Relaxed structures from a DFT study of randomly placed Al vacancies in CuAl2 (I4/mcm); 6.2 per 100 lattice sites, or 9% of the Al sites

They can include metastable forms, forms that only their symmetry keeps from distorting, and reference structures, such as a clean host or a free molecule. Many lattices were held, and may come from another functional. Learned potentials proposed many of the starting structures, and made any amorphous part.

A periodic cell (127 Al and 70 Cu atoms), relaxed in PBEsol with the lattice free:
197
Lattice="-11.9284 -5.8872 4.6992 -6.0486 11.9642 -4.6725 -2.955 -9.0447 -11.9475" pbc="T T T"
Cu -9.02 2.963 -15.43
Al -8.143 -0.916 -14.271
Cu -8.963 -3.035 -13.083
Cu -12.007 -0.119 -13.075
Cu -9.004 2.997 -13.046
Al -3.963 -6.993 -11.961
Al -11.009 1.933 -11.975
Al -8.093 -5.13 -11.913
Al -11.035 -3.985 -11.905
Al -4.971 -3.958 -11.942
Al -17.039 -3.93 -11.904
Al -12.947 -2.135 -11.882
Al -6.897 -2.058 -11.881
Al -18.925 -2.006 -11.926
Al -15.946 -0.978 -11.924
Al -9.936 -0.979 -11.914
Al -14 0.888 -11.872
Al -8.109 0.954 -11.867
Al -14.025 -5.051 -11.844
Cu -8.86 -9.044 -10.798
Cu -11.945 -6 -10.762
Cu -5.97 -5.988 -10.757
Cu -17.942 -5.973 -10.725
Cu -15.005 -2.993 -10.715
Cu -8.957 -2.996 -10.718
Cu -11.956 -0.063 -10.696
Cu -6.052 0.019 -10.684
Cu -9.055 2.997 -10.655
Al -10.866 -7.989 -9.712
Al -9.861 -11.05 -9.598
Al -6.841 -10.046 -9.595
Al -12.818 -9.892 -9.63
Al -4.999 -8.054 -9.559
Al -8.009 -6.955 -9.596
Al -13.985 -6.888 -9.56
Al -9.928 -5.061 -9.566
Al -3.915 -5.059 -9.554
Al -18.948 -3.887 -9.555
Al -4.946 -1.963 -9.639
Al -15.894 -5.009 -9.502
Al -6.891 -3.904 -9.537
Al -11.1 -2.182 -9.546
Al -17.023 -2.021 -9.509
Al -14.004 -1.015 -9.515
Al -8.09 -0.91 -9.521
Al -15.885 0.928 -9.506
Al -12.892 1.994 -9.51
Al -7.012 2.032 -9.5
Al -8.068 5.039 -9.453
Al -16.805 -7.84 -9.419
Al -11.074 3.944 -9.434
Al -10.031 1.033 -9.332
Cu -11.928 -11.963 -8.44
Cu -14.843 -8.984 -8.426
Cu -8.89 -9.021 -8.423
Cu -11.925 -6.019 -8.394
Cu -5.973 -5.983 -8.378
Cu -17.99 -5.886 -8.354
Cu -8.971 -3.004 -8.353
Cu -14.994 -2.975 -8.322
Cu -11.987 -0.094 -8.316
Cu -5.998 -0.005 -8.308
Cu -17.957 0.051 -8.324
Cu -14.924 2.941 -8.297
Cu -9.013 3.032 -8.247
Cu -6.013 5.984 -8.245
Al -13.957 -11.006 -7.241
Al -10.941 -9.925 -7.239
Al -6.859 -8.054 -7.204
Al -12.855 -8.034 -7.225
Al -9.893 -7.006 -7.208
Al -3.937 -6.936 -7.178
Al -8.041 -5.073 -7.19
Al -13.88 -4.917 -7.157
Al -11.034 -3.97 -7.19
Al -17.021 -3.881 -7.15
Al -5.06 -3.892 -7.197
Al -9.898 -0.947 -7.167
Al -3.894 -0.907 -7.174
Al -2.021 -5.043 -7.149
Al -12.908 -2.069 -7.098
Al -18.914 -1.961 -7.126
Al -15.889 -0.883 -7.144
Al -13.868 1.011 -7.082
Al -7.989 1.003 -7.054
Al -16.957 2.061 -7.107
Al -5.08 2.074 -7.123
Al -6.991 3.947 -7.081
Al -8.091 6.913 -7.078
Al -7.003 -1.954 -7.013
Al -10.029 4.984 -6.999
Cu -14.88 -8.926 -6.053
Cu -11.904 -11.935 -6.043
Cu -8.893 -9.013 -6.025
Cu -11.912 -6.027 -6.014
Cu -5.971 -5.956 -5.988
Cu -9.019 -3.034 -5.989
Cu -3.005 -2.971 -5.987
Cu -14.97 -2.921 -5.95
Cu -11.861 0.028 -5.935
Cu -5.929 0.039 -5.933
Cu -17.937 0.064 -5.932
Cu -8.983 2.949 -5.875
Cu -14.898 2.972 -5.905
Cu -6.043 5.968 -5.865
Cu -12.014 6.076 -5.93
Cu -9.04 8.947 -5.887
Al -13.95 -12.85 -4.867
Al -12.869 -9.89 -4.854
Al -10.912 -8.043 -4.817
Al -13.964 -6.847 -4.838
Al -9.893 -5.078 -4.818
Al -3.909 -5.019 -4.801
Al -15.861 -4.945 -4.788
Al -6.95 -3.905 -4.825
Al -11.025 -2.123 -4.781
Al -5.049 -1.983 -4.768
Al -3.955 1.026 -4.752
Al -18.918 2.119 -4.756
Al -14.028 5.054 -4.846
Al -7.911 -7.002 -4.722
Al -17.017 -1.973 -4.747
Al -13.92 -0.941 -4.747
Al -9.612 0.786 -4.717
Al -15.87 0.973 -4.709
Al -5.21 3.839 -4.708
Al -16.986 3.981 -4.744
Al -8.084 4.961 -4.679
Al -10.004 6.881 -4.711
Al -7.01 8.01 -4.682
Al -13.079 1.839 -4.494
Cu -14.913 -8.896 -3.674
Cu -11.895 -6.007 -3.636
Cu -5.918 -5.937 -3.609
Cu -8.979 -3.02 -3.621
Cu -2.992 -2.971 -3.602
Cu -14.972 -2.878 -3.576
Cu -11.792 -0.05 -3.585
Cu -5.967 0.037 -3.568
Cu -3.083 3.087 -3.558
Cu -12.099 6.005 -3.563
Cu -8.974 2.915 -3.54
Cu -15.002 3.061 -3.53
Cu -6.023 5.98 -3.5
Cu -9.068 8.905 -3.506
Al -12.843 -8.012 -2.462
Al -9.826 -6.978 -2.454
Al -2.006 1.065 -2.513
Al -10.106 4.929 -2.515
Al -7.987 -5.004 -2.435
Al -13.856 -4.844 -2.422
Al -11.016 -3.948 -2.442
Al -5.129 -3.799 -2.442
Al -12.876 -2.015 -2.392
Al -0.971 -2.032 -2.404
Al -9.746 -0.933 -2.403
Al -3.898 -0.922 -2.395
Al -15.861 -0.784 -2.368
Al -11.062 2.061 -2.406
Al -12.982 3.95 -2.351
Al -15.971 5.102 -2.365
Al -14.073 7.007 -2.355
Al -17.028 2.135 -2.343
Al -5.077 2.085 -2.347
Al -6.991 3.942 -2.289
Al -3.91 5.162 -2.349
Al -8.119 6.89 -2.299
Al -11.098 8.008 -2.337
Al -7.877 1.079 -2.215
Cu -11.895 -5.99 -1.271
Cu -8.988 -2.987 -1.255
Cu -14.977 -2.843 -1.221
Cu -11.851 -0.022 -1.22
Cu -5.875 0.007 -1.213
Cu -15.05 3.102 -1.151
Cu -9.07 3.064 -1.177
Cu -3.027 3.064 -1.19
Cu -12.037 5.992 -1.163
Al -13.03 1.982 -0.181
Al -13.966 -6.799 -0.107
Al -9.918 -4.994 -0.055
Al -6.952 -3.89 -0.072
Al -7.9 -0.961 -0.148
Al -13.967 -0.853 -0.078
Al -11.08 -2.092 -0.035
Al -5.014 -2.047 -0.036
Al -15.882 1.016 0.003
Al -9.86 0.999 0.002
Al -3.894 0.972 -0.02
Al -17.068 4.056 0.048
Al -2.017 -1.017 0.081
Cu -11.935 -5.922 1.106
Cu -8.965 -2.895 1.119
Cu -11.938 0.092 1.147
Al -11.024 -3.862 2.283
Al -12.901 -1.942 2.302
Cu -11.983 -5.875 3.499

A periodic cell (127 Al and 70 Cu atoms), relaxed in PBEsol with the lattice free:
197
Lattice="-2.9587 -2.91 -11.7364 -3.0705 -15.0429 2.5012 -14.9945 2.9204 2.3958" pbc="T T T"
Cu -2.98 -2.93 -10.572
Cu -5.946 -5.929 -10.538
Cu -8.944 -3.037 -10.545
Al -9.742 -5.186 -9.37
Al -3.915 -4.99 -9.377
Al -5.048 -2.002 -9.415
Al -14.019 -0.899 -9.369
Al -5.112 -13.976 -9.287
Al -9.972 -11.084 -9.277
Al -6.981 -9.846 -9.3
Al -11.142 -8.123 -9.305
Al -5.035 -7.955 -9.341
Al -6.898 -3.96 -9.345
Al -12.734 -3.794 -9.341
Al -6.97 -15.899 -9.241
Al -7.973 -13 -9.126
Cu -11.927 -5.956 -8.157
Cu -5.911 -5.941 -8.166
Cu -8.953 -3.05 -8.195
Cu -14.92 -2.987 -8.159
Cu -2.984 -2.958 -8.197
Cu -9.081 -15.028 -8.054
Cu -12.009 -12.05 -8.081
Cu -5.964 -11.866 -8.128
Cu -9.085 -9.03 -8.12
Cu -14.95 -8.879 -8.083
Cu -17.955 -5.978 -8.113
Al -7.058 -7.919 -7.092
Al -10.007 -1.006 -7.143
Al -14.035 -10.945 -7.03
Al -9.892 -6.927 -6.972
Al -14.019 -5.076 -6.964
Al -7.978 -5.053 -7.008
Al -16.985 -3.962 -6.968
Al -10.992 -3.907 -6.993
Al -5.03 -3.912 -6.956
Al -12.891 -1.997 -7.009
Al -6.935 -2.027 -7.005
Al -15.915 -0.946 -6.973
Al -11.14 -16.033 -6.882
Al -5.221 -15.845 -6.877
Al -19.033 -14.083 -6.877
Al -13.043 -14.077 -6.878
Al -9.988 -13 -6.872
Al -16.037 -12.861 -6.871
Al -8.068 -11.069 -6.945
Al -11.133 -9.962 -6.935
Al -5.087 -9.841 -6.947
Al -18.816 -8.142 -6.917
Al -12.963 -7.964 -6.853
Al -15.923 -6.932 -6.863
Al -3.9 -6.917 -6.949
Cu -5.996 -11.934 -5.777
Cu -9.029 -9.01 -5.768
Cu -5.956 -5.978 -5.795
Cu -11.921 -5.944 -5.8
Cu -14.944 -3.01 -5.795
Cu -8.932 -2.983 -5.829
Cu -2.989 -3.001 -5.826
Cu -11.974 0.05 -5.834
Cu -9.12 -15.055 -5.707
Cu -15.093 -14.944 -5.699
Cu -18.137 -12.052 -5.698
Cu -12.08 -12.021 -5.731
Cu -15.007 -8.979 -5.735
Cu -17.996 -6.005 -5.749
Al -8.007 -13.029 -4.702
Al -16.13 -10.979 -4.664
Al -3.757 -5.2 -4.657
Al -10.984 -2.027 -4.688
Al -5.156 -14.034 -4.607
Al -9.995 -11.073 -4.562
Al -3.909 -11.077 -4.604
Al -6.961 -9.908 -4.584
Al -17.061 -8.1 -4.599
Al -11.097 -8.025 -4.619
Al -5.019 -8.032 -4.627
Al -7.981 -6.957 -4.597
Al -9.86 -5.058 -4.643
Al -12.883 -3.953 -4.625
Al -6.931 -3.971 -4.568
Al -17.006 -2.111 -4.623
Al -5.014 -1.984 -4.59
Al -13.979 -0.938 -4.625
Al -15.922 0.888 -4.636
Al -7.03 -15.959 -4.546
Al -17.117 -14.053 -4.512
Al -11.167 -14.123 -4.513
Al -14.178 -12.898 -4.503
Al -18.973 -9.974 -4.539
Al -13.02 -9.949 -4.528
Al -15.962 -5.031 -4.477
Al -7.922 -1.03 -4.531
Cu -3.049 -3.08 -3.473
Cu -8.991 -3.027 -3.466
Cu -11.901 -0.029 -3.473
Cu -9.058 -14.993 -3.354
Cu -12.071 -12.008 -3.37
Cu -6.027 -11.989 -3.413
Cu -15.107 -9.078 -3.382
Cu -9.046 -8.981 -3.414
Cu -3.031 -8.979 -3.435
Cu -18.002 -6.08 -3.394
Cu -11.932 -5.978 -3.436
Cu -5.912 -5.993 -3.428
Cu -14.925 -2.967 -3.441
Cu -18.077 -12.053 -3.333
Al -13.071 -7.959 -2.398
Al -8.071 -11.058 -2.257
Al -14.023 -5.057 -2.296
Al -10.968 -3.998 -2.263
Al -5.2 -3.828 -2.286
Al -12.879 -2.06 -2.295
Al -1.027 -2.097 -2.344
Al -9.866 -1.005 -2.273
Al -5.177 -16.014 -2.189
Al -12.94 -14.136 -2.204
Al -7.007 -14.048 -2.21
Al -3.975 -12.982 -2.205
Al -9.993 -12.937 -2.208
Al -14.18 -11.126 -2.176
Al -5.059 -9.954 -2.237
Al -11.147 -9.918 -2.19
Al -6.963 -8.023 -2.241
Al -15.948 -6.947 -2.24
Al -9.823 -6.846 -2.231
Al -3.797 -6.798 -2.223
Al -15.916 -0.997 -2.179
Al -16.087 -13.051 -2.012
Al -17 -10.155 -1.994
Cu -3.048 -3.076 -1.155
Cu -5.995 0.024 -1.158
Cu -9.049 -9.045 -1.058
Cu -2.994 -8.99 -1.085
Cu -11.995 -6.057 -1.07
Cu -5.986 -6.022 -1.089
Cu -8.974 -3.071 -1.122
Cu -14.925 -3.028 -1.099
Cu -11.924 -0.059 -1.133
Cu -9.019 -14.966 -1
Cu -18.172 -12.115 -0.979
Cu -12.085 -12.041 -1.01
Cu -6.022 -12.027 -1.041
Cu -14.976 -8.995 -1.041
Al -7.982 -1.038 -0.051
Al -15.987 -5.022 0.006
Al -6.94 -3.996 0.032
Al -0.979 -3.975 -0.038
Al -5.036 -2.074 -0.035
Al -2.07 -1.01 -0.002
Al -10.015 -11.114 0.14
Al -3.961 -11.089 0.122
Al -6.993 -10.019 0.148
Al -17.035 -8.115 0.127
Al -5.099 -8.102 0.065
Al -14.057 -6.967 0.134
Al -8.098 -7.009 0.115
Al -2.054 -6.906 0.069
Al -9.935 -5.1 0.093
Al -12.951 -4.016 0.108
Al -11.012 -2.111 0.073
Al -14.031 -0.998 0.074
Al -9.879 0.899 0.062
Al -5.273 -14.224 0.16
Al -11.078 -14.091 0.153
Al -14.209 -12.961 0.186
Al -8.082 -13.006 0.172
Al -12.997 -9.96 0.164
Al -11.049 -8.063 0.205
Al -4.033 -5.035 0.193
Cu -8.953 -3.033 1.232
Cu -11.963 -0.054 1.216
Cu -12.086 -12.059 1.347
Cu -6.031 -12.06 1.327
Cu -9.041 -9.089 1.306
Cu -15.004 -9.019 1.324
Cu -3.043 -8.984 1.268
Cu -6.079 -6.073 1.266
Cu -12.009 -6.036 1.301
Cu -14.989 -3.071 1.255
Cu -18.185 -12.16 1.353
Al -16.109 -13.113 2.403
Al -17.054 -10.16 2.365
Al -10.997 -4.025 2.427
Al -12.916 -2.129 2.421
Al -14.026 0.879 2.378
Al -7.018 -14.166 2.49
Al -8.158 -11.191 2.462
Al -14.211 -11.141 2.467
Al -11.141 -9.956 2.479
Al -15.952 -7.002 2.519
Al -14.057 -5.108 2.474
Al -10.143 -13.12 2.713
Al -13.077 -7.971 2.652
Cu -18.103 -12.13 3.689
Cu -12.164 -11.99 3.69
Cu -15.134 -9.111 3.676

A periodic cell (127 Al and 70 Cu atoms), relaxed in PBEsol with the lattice free:
197
Lattice="11.9142 -5.9895 -0.0113 -2.9678 -8.9397 11.8175 -2.9969 -9.0437 -11.9026" pbc="T T T"
Cu -2.953 -9 -10.717
Al 6.901 -14.1 -9.562
Al 3.905 -12.989 -9.558
Al 2.01 -11.08 -9.53
Al -0.934 -9.952 -9.529
Cu 2.973 -15.034 -8.371
Cu 5.947 -12.045 -8.357
Cu -0.041 -12.006 -8.338
Cu -2.956 -9.028 -8.326
Cu 2.973 -9.029 -8.323
Al -0.96 -14.064 -7.191
Al 5.015 -14.085 -7.175
Al 2.008 -12.994 -7.168
Al 7.972 -13.011 -7.155
Al -2.2 -11.205 -7.169
Al 0.935 -9.968 -7.157
Al 6.9 -10.014 -7.166
Al 6.923 -15.958 -7.147
Al 3.911 -11.094 -7.142
Al -0.922 -8.048 -7.115
Cu 5.968 -17.972 -6.007
Cu 2.982 -15.054 -5.987
Cu 5.954 -12.052 -5.955
Cu -0.015 -12.002 -5.962
Cu 2.985 -9.053 -5.944
Cu -2.934 -9.028 -5.939
Cu -0.058 -5.984 -5.913
Al 6.942 -20.007 -4.939
Al 2.165 -17.183 -4.858
Al 8.043 -17.06 -4.824
Al 5.084 -15.987 -4.774
Al -0.864 -15.911 -4.838
Al -2.02 -12.963 -4.838
Al 3.879 -13.025 -4.803
Al 2.033 -11.059 -4.774
Al 5.025 -9.98 -4.776
Al -0.757 -9.809 -4.77
Al -2.068 -6.956 -4.75
Al 3.853 -6.98 -4.759
Al 1.067 -13.949 -4.655
Al 7.903 -11.033 -4.667
Al 6.874 -8.051 -4.739
Al -0.983 -3.932 -4.749
Al 7.03 -13.971 -4.624
Cu 6.062 -18.024 -3.649
Cu 3.048 -15.132 -3.611
Cu -2.925 -14.949 -3.636
Cu 5.834 -12.022 -3.581
Cu -0.029 -11.922 -3.581
Cu -2.869 -9.087 -3.564
Cu 2.982 -9.035 -3.581
Cu 8.904 -8.995 -3.549
Cu -0.115 -5.96 -3.546
Al 5.078 -20.066 -2.563
Al 2.115 -18.878 -2.459
Al -2.029 -16.988 -2.46
Al 0.989 -15.935 -2.474
Al 6.992 -15.98 -2.436
Al 4.993 -14.091 -2.42
Al -0.879 -13.971 -2.433
Al -3.759 -12.873 -2.434
Al 3.809 -11.116 -2.396
Al 9.629 -11.124 -2.367
Al 5.076 -8.128 -2.4
Al -0.934 -8.044 -2.375
Al 7.96 -6.974 -2.368
Al 3.773 -5.144 -2.388
Al 0.885 -3.96 -2.387
Al 0.995 -9.989 -2.314
Al 10.901 -8.019 -2.306
Cu 2.984 -20.972 -1.298
Cu 0.008 -17.982 -1.282
Cu 6.019 -18.048 -1.305
Cu -2.926 -14.947 -1.27
Cu 2.933 -14.908 -1.273
Cu 0.05 -11.989 -1.231
Cu 5.819 -12.03 -1.235
Cu -2.959 -8.982 -1.227
Cu 3.039 -9.005 -1.229
Cu 8.853 -9.01 -1.189
Cu 5.91 -5.983 -1.207
Cu -0.132 -5.946 -1.204
Cu 2.946 -2.978 -1.195
Al -3.948 -16.971 -0.157
Al 4.943 -16.02 -0.217
Al 1.019 -7.954 -0.181
Al 5.026 -21.95 -0.126
Al 6.916 -20.064 -0.096
Al 0.935 -20.036 -0.097
Al -2.055 -18.918 -0.088
Al 3.934 -18.918 -0.117
Al 2.046 -17.016 -0.098
Al 8.038 -17.03 -0.063
Al -0.931 -15.948 -0.08
Al 0.935 -14.008 -0.065
Al 6.883 -14.03 -0.138
Al -0.918 -9.969 -0.082
Al -1.988 -12.932 -0.049
Al 3.707 -12.82 -0.024
Al 7.823 -10.973 -0.01
Al 5.017 -9.956 -0.034
Al 6.887 -8.044 -0.008
Al -2.135 -6.905 -0.001
Al 3.875 -6.899 -0.033
Al 8.075 -5.135 -0.026
Al 1.954 -5.011 -0.026
Al -1.025 -3.916 -0.018
Al 5.003 -3.925 -0.021
Al 0.898 -2.008 0.016
Cu 2.989 -20.986 1.072
Cu 0.003 -17.99 1.105
Cu 5.963 -17.982 1.072
Cu -2.956 -14.97 1.118
Cu 2.982 -14.997 1.103
Cu 8.929 -14.966 1.129
Cu -0.003 -12 1.134
Cu 5.884 -12.047 1.122
Cu 3.019 -8.936 1.122
Cu 8.881 -9.005 1.18
Cu -0.054 -5.985 1.161
Cu 5.938 -5.978 1.154
Cu 2.949 -2.984 1.18
Al 1.011 -9.981 2.206
Al 5.023 -20.024 2.261
Al 2.043 -18.935 2.262
Al -2.017 -16.993 2.295
Al 3.93 -17.023 2.3
Al -4.978 -15.931 2.31
Al 0.939 -15.939 2.286
Al 6.896 -15.942 2.277
Al 5.006 -14.06 2.293
Al -0.93 -14.024 2.347
Al -3.921 -12.933 2.293
Al 2.033 -12.914 2.333
Al 7.967 -12.878 2.317
Al -2.039 -11.022 2.348
Al 3.928 -11.021 2.314
Al -0.909 -8.061 2.314
Al 5.139 -8.121 2.332
Al 10.931 -7.965 2.261
Al 2.033 -6.943 2.33
Al 8.006 -6.947 2.305
Al 3.906 -5.026 2.352
Al 0.882 -3.928 2.374
Al 9.882 -10.957 2.454
Cu 5.957 -17.976 3.476
Cu -2.973 -14.954 3.521
Cu 2.958 -14.982 3.486
Cu 8.928 -14.938 3.498
Cu 0.003 -11.958 3.511
Cu 5.944 -12.002 3.493
Cu 2.999 -8.977 3.496
Cu 8.982 -8.905 3.539
Cu 0.026 -6.013 3.53
Al 6.864 -20.011 4.693
Al 2.041 -17.032 4.688
Al 7.972 -16.982 4.672
Al 4.998 -15.935 4.687
Al 0.904 -14.037 4.703
Al 6.879 -14.022 4.706
Al -2.054 -12.902 4.705
Al 3.918 -12.944 4.68
Al 2.03 -11.002 4.705
Al 7.959 -10.909 4.667
Al -0.949 -9.913 4.709
Al 5.073 -9.938 4.679
Al 0.947 -8.046 4.725
Al 6.93 -8.041 4.693
Al -2.011 -6.891 4.693
Al 3.935 -6.916 4.702
Al -1.011 -15.969 4.809
Cu 5.923 -17.97 5.877
Cu 2.948 -14.971 5.878
Cu 8.944 -14.915 5.879
Cu -0.019 -11.97 5.894
Cu 5.964 -11.987 5.868
Cu 3.019 -8.969 5.874
Cu 0.049 -6.004 5.902
Al 6.898 -15.924 7.027
Al -1.006 -14.016 7.089
Al 5.009 -14.008 7.079
Al 2.036 -12.889 7.057
Al 7.999 -12.873 7.074
Al -2.051 -10.983 7.076
Al 3.969 -11 7.06
Al 0.926 -9.882 7.06
Al -0.999 -7.928 7.216
Cu 5.97 -11.943 8.242
Cu 3.01 -8.939 8.245
Cu 8.882 -14.96 8.258
Cu 2.943 -14.933 8.25
Cu -0.009 -11.941 8.262
Al 3.92 -12.885 9.435
Al 2.037 -10.973 9.43
Al -0.974 -9.864 9.434
Al 6.893 -14.014 9.457
Cu 8.922 -14.92 10.623
